Relaxed point defects in La2VTiO6 (P21/c)

Each is one defect in a periodic cell, named by the atoms that it adds and removes. Nearby atoms may have rearranged, and its site needn't be the most stable one. Unless it was free, the lattice is the bulk crystal's, which may come from another functional.

One O vacancy (La16O47Ti8V8, net moment 0.2 μB), relaxed in r2SCAN:
79
Lattice="7.8245 -5.5617 -5.5581 7.8245 5.5617 -5.5581 -15.6041 0 22.3227" pbc="T T T"
O 11.447 -1.266 -6.79
O 9.845 2.447 -5.585
V 7.829 2.806 -5.557
V 7.83 -2.683 -5.434
La 9.758 0.008 -5.401
O 7.556 -4.397 -4.351
O 7.565 1.192 -4.404
La 5.964 2.726 -2.959
La 5.891 -2.84 -2.936
V 7.845 -0.105 -2.871
O 5.821 -0.389 -2.755
O 5.819 5.175 -2.71
O 7.571 1.591 -1.625
O 4.195 -4.052 -1.5
O 4.204 1.528 -1.523
O 3.638 -1.245 -1.233
La 5.983 0.037 -0.196
Ti 3.933 -2.769 0.036
O 2.016 2.444 0.05
Ti 3.936 2.773 0.037
O 5.841 -2.404 0.078
La 1.904 -0.017 0.225
O 4.254 1.224 1.271
O 0.297 -1.611 1.648
O 3.636 -1.538 1.586
O 3.681 4.017 1.581
O 2.033 -5.231 2.713
V 0.015 0 2.812
Ti 3.954 -0.006 2.841
O 2.038 0.395 2.766
La 1.895 -2.784 2.996
La 1.895 2.83 2.997
O -0.272 1.607 3.967
O 0.305 -1.157 4.43
O 3.635 -1.249 4.378
O 0.313 4.37 4.392
La -1.862 0.027 5.405
O 2.043 2.393 5.544
V 0.029 -2.798 5.591
O -1.981 -2.421 5.626
V 0.029 2.769 5.596
La 1.913 -0.039 5.806
O -0.253 -4.432 6.75
O -0.255 1.142 6.769
O -3.581 1.25 6.841
O 0.306 -1.634 7.244
La -1.848 -2.823 8.198
La -1.829 2.735 8.212
Ti -3.879 -0.008 8.385
V 0.044 0.01 8.418
O -1.968 -0.368 8.47
O -1.972 5.176 8.47
O -3.57 -4.019 9.631
O -3.592 1.537 9.629
O -0.216 1.662 9.602
O -4.189 -1.242 9.934
La -1.819 0.071 11.012
O -5.788 2.381 11.106
Ti -3.872 -2.786 11.18
Ti -3.882 2.777 11.181
O -1.969 -2.377 11.256
La -5.928 -0.063 11.359
O -3.582 1.233 12.443
O -4.192 -1.547 12.736
O -4.202 4.019 12.733
O -7.507 -1.642 12.802
O -5.772 -5.178 13.919
O -5.776 0.372 13.927
V -7.788 0.003 13.968
Ti -3.875 -0.019 13.98
La -5.923 -2.736 14.212
La -5.909 2.826 14.171
O -8.043 1.668 15.113
O -7.483 -1.13 15.617
O -7.487 4.44 15.624
La -9.617 0.009 16.6
O -9.804 -2.431 16.827
O -11.389 1.243 17.988
Ti -11.693 0.004 19.536
